Relaxed surfaces of GaTaO4 (P2/c)

Miller indices refer to the conventional cell with roughly a = 4.6 Å, b = 5.6 Å, c = 5.0 Å, beta = 90.3°. A slab's termination, or an adsorbate's site, needn't be the most stable one. Unless it was free, the lattice is the bulk crystal's, which may come from another functional.

A (010) slab (4 Ga, 16 O and 4 Ta atoms), relaxed in RPBE:
24
Lattice="4.6763 0 0 0.0029 5.0542 0 0 0 24.9627" pbc="T T F"
O 3.487 2.74 7.44
O 1.194 4.841 7.44
Ga 2.339 1.264 7.994
Ta 0.002 3.791 8.501
O 3.606 0.335 9.021
O 1.071 2.192 9.021
O 3.625 2.903 10.261
O 1.055 4.679 10.261
Ta 0.001 1.264 10.683
Ga 2.34 3.791 11.51
O 3.414 0.41 11.836
O 1.264 2.117 11.836
O 3.415 2.937 13.127
O 1.265 4.645 13.127
Ga 2.339 1.264 13.453
Ta 0.002 3.791 14.279
O 3.624 0.375 14.701
O 1.054 2.152 14.701
O 3.608 2.863 15.942
O 1.073 4.719 15.942
Ta 0.001 1.264 16.461
Ga 2.34 3.791 16.968
O 3.486 0.213 17.523
O 1.192 2.314 17.523

A (010) slab with H added as an adsorbate (8 Ga, 1 H, 32 O and 8 Ta atoms, net moment 1 μB), relaxed in RPBE with the first 30 atoms held:
49
Lattice="-4.6733 5.0542 0 -4.6792 -5.0542 0 0 0 24.9627" pbc="T T F"
O -5.868 -2.314 6.19
O -8.162 -0.213 6.19
O -3.486 -0.213 6.19
O -5.866 2.74 6.19
Ga -7.014 1.264 6.744
Ga -2.337 1.264 6.744
Ta -4.677 -1.264 7.251
Ta -4.674 3.791 7.251
O -3.608 -2.863 7.771
O -5.746 0.335 7.771
O -1.07 0.335 7.771
O -3.605 2.192 7.771
O -5.73 -2.152 9.011
O -8.3 -0.375 9.011
O -3.624 -0.375 9.011
O -5.727 2.903 9.011
Ta -4.678 -3.791 9.433
Ta -4.676 1.264 9.433
Ga -7.015 -1.264 10.26
Ga -2.339 -1.264 10.26
O -3.415 -2.937 10.586
O -5.939 0.41 10.586
O -1.262 0.41 10.586
O -3.413 2.117 10.586
O -5.94 -2.117 11.877
O -8.09 -0.41 11.877
O -3.414 -0.41 11.877
O -5.937 2.937 11.877
Ga -7.014 1.264 12.203
Ga -2.337 1.264 12.203
Ta -4.75 -1.207 13.032
Ta -4.628 3.761 13.044
O -5.754 0.376 13.428
O -1.066 0.379 13.436
O -3.585 2.152 13.434
O -3.494 -2.829 13.545
O -5.728 -2.184 14.689
O -8.363 -0.368 14.749
O -3.597 -0.394 14.686
O -5.62 2.893 14.774
Ta -4.855 -3.897 15.197
Ga -2.68 -1.906 15.22
Ta -4.571 1.244 15.281
Ga -6.98 -1.182 16.046
O -3.617 -3.003 16.335
O -5.797 0.411 16.357
O -3.376 2.02 16.445
O -1.312 0.359 16.5
H -2.088 0.909 16.805

A (010) slab with H added as an adsorbate (8 Ga, 1 H, 32 O and 8 Ta atoms), relaxed in RPBE with the first 30 atoms held:
49
Lattice="-4.6733 5.0542 0 -4.6792 -5.0542 0 0 0 24.9627" pbc="T T F"
O -5.868 -2.314 6.19
O -8.162 -0.213 6.19
O -3.486 -0.213 6.19
O -5.866 2.74 6.19
Ga -7.014 1.264 6.744
Ga -2.337 1.264 6.744
Ta -4.677 -1.264 7.251
Ta -4.674 3.791 7.251
O -3.608 -2.863 7.771
O -5.746 0.335 7.771
O -1.07 0.335 7.771
O -3.605 2.192 7.771
O -5.73 -2.152 9.011
O -8.3 -0.375 9.011
O -3.624 -0.375 9.011
O -5.727 2.903 9.011
Ta -4.678 -3.791 9.433
Ta -4.676 1.264 9.433
Ga -7.015 -1.264 10.26
Ga -2.339 -1.264 10.26
O -3.415 -2.937 10.586
O -5.939 0.41 10.586
O -1.262 0.41 10.586
O -3.413 2.117 10.586
O -5.94 -2.117 11.877
O -8.09 -0.41 11.877
O -3.414 -0.41 11.877
O -5.937 2.937 11.877
Ga -7.014 1.264 12.203
Ga -2.337 1.264 12.203
Ta -4.69 -1.27 12.995
Ta -4.712 3.831 13.049
O -3.603 -2.874 13.422
O -1.072 0.38 13.421
O -5.678 0.386 13.452
O -3.6 2.131 13.486
O -5.674 -2.105 14.711
O -8.257 -0.309 14.675
O -5.719 2.937 14.732
O -3.555 -0.41 14.913
Ta -4.581 -3.727 15.24
Ta -4.634 1.408 15.212
H -4.137 -0.984 15.464
Ga -6.971 -1.18 15.719
Ga -2.005 -1.271 16.313
O -5.802 0.288 16.251
O -3.437 2.413 16.296
O -3.478 -2.799 16.378
O -1.066 0.455 16.39

A (010) slab with H added as an adsorbate (8 Ga, 1 H, 32 O and 8 Ta atoms, net moment 1 μB), relaxed in RPBE with the first 30 atoms held:
49
Lattice="-4.6733 5.0542 0 -4.6792 -5.0542 0 0 0 24.9627" pbc="T T F"
O -5.868 -2.314 6.19
O -8.162 -0.213 6.19
O -3.486 -0.213 6.19
O -5.866 2.74 6.19
Ga -7.014 1.264 6.744
Ga -2.337 1.264 6.744
Ta -4.677 -1.264 7.251
Ta -4.674 3.791 7.251
O -3.608 -2.863 7.771
O -5.746 0.335 7.771
O -1.07 0.335 7.771
O -3.605 2.192 7.771
O -5.73 -2.152 9.011
O -8.3 -0.375 9.011
O -3.624 -0.375 9.011
O -5.727 2.903 9.011
Ta -4.678 -3.791 9.433
Ta -4.676 1.264 9.433
Ga -7.015 -1.264 10.26
Ga -2.339 -1.264 10.26
O -3.415 -2.937 10.586
O -5.939 0.41 10.586
O -1.262 0.41 10.586
O -3.413 2.117 10.586
O -5.94 -2.117 11.877
O -8.09 -0.41 11.877
O -3.414 -0.41 11.877
O -5.937 2.937 11.877
Ga -7.014 1.264 12.203
Ga -2.337 1.264 12.203
Ta -4.688 -1.265 12.999
Ta -4.707 3.822 13.048
O -3.609 -2.88 13.42
O -1.061 0.378 13.425
O -5.693 0.388 13.451
O -3.607 2.126 13.48
O -5.706 -2.133 14.683
O -8.256 -0.309 14.681
O -5.715 2.917 14.737
O -3.566 -0.407 14.838
Ta -4.592 -3.725 15.22
Ta -4.637 1.362 15.208
H -3.97 -1.067 15.452
Ga -6.978 -1.207 15.709
O -3.516 -2.709 16.333
O -5.813 0.265 16.254
O -3.443 2.387 16.291
Ga -1.869 -1.353 16.392
O -1.052 0.425 16.387

A (010) slab (8 Ga, 32 O and 8 Ta atoms), relaxed in RPBE with the first 30 atoms held:
48
Lattice="-4.6733 5.0542 0 -4.6792 -5.0542 0 0 0 24.9627" pbc="T T F"
O -5.868 -2.314 6.19
O -8.162 -0.213 6.19
O -3.486 -0.213 6.19
O -5.866 2.74 6.19
Ga -7.014 1.264 6.744
Ga -2.337 1.264 6.744
Ta -4.677 -1.264 7.251
Ta -4.674 3.791 7.251
O -3.608 -2.863 7.771
O -5.746 0.335 7.771
O -1.07 0.335 7.771
O -3.605 2.192 7.771
O -5.73 -2.152 9.011
O -8.3 -0.375 9.011
O -3.624 -0.375 9.011
O -5.727 2.903 9.011
Ta -4.678 -3.791 9.433
Ta -4.676 1.264 9.433
Ga -7.015 -1.264 10.26
Ga -2.339 -1.264 10.26
O -3.415 -2.937 10.586
O -5.939 0.41 10.586
O -1.262 0.41 10.586
O -3.413 2.117 10.586
O -5.94 -2.117 11.877
O -8.09 -0.41 11.877
O -3.414 -0.41 11.877
O -5.937 2.937 11.877
Ga -7.014 1.264 12.203
Ga -2.337 1.264 12.203
Ta -4.677 -1.263 13.029
Ta -4.674 3.791 13.029
O -3.625 -2.902 13.451
O -5.728 0.376 13.451
O -1.052 0.376 13.452
O -3.622 2.152 13.451
O -5.747 -2.191 14.691
O -8.282 -0.335 14.692
O -3.605 -0.335 14.691
O -5.744 2.863 14.692
Ta -4.677 -3.79 15.211
Ta -4.675 1.264 15.211
Ga -7.015 -1.263 15.718
Ga -2.337 -1.262 15.718
O -3.485 -2.739 16.273
O -5.867 0.214 16.273
O -1.19 0.215 16.273
O -3.483 2.314 16.273
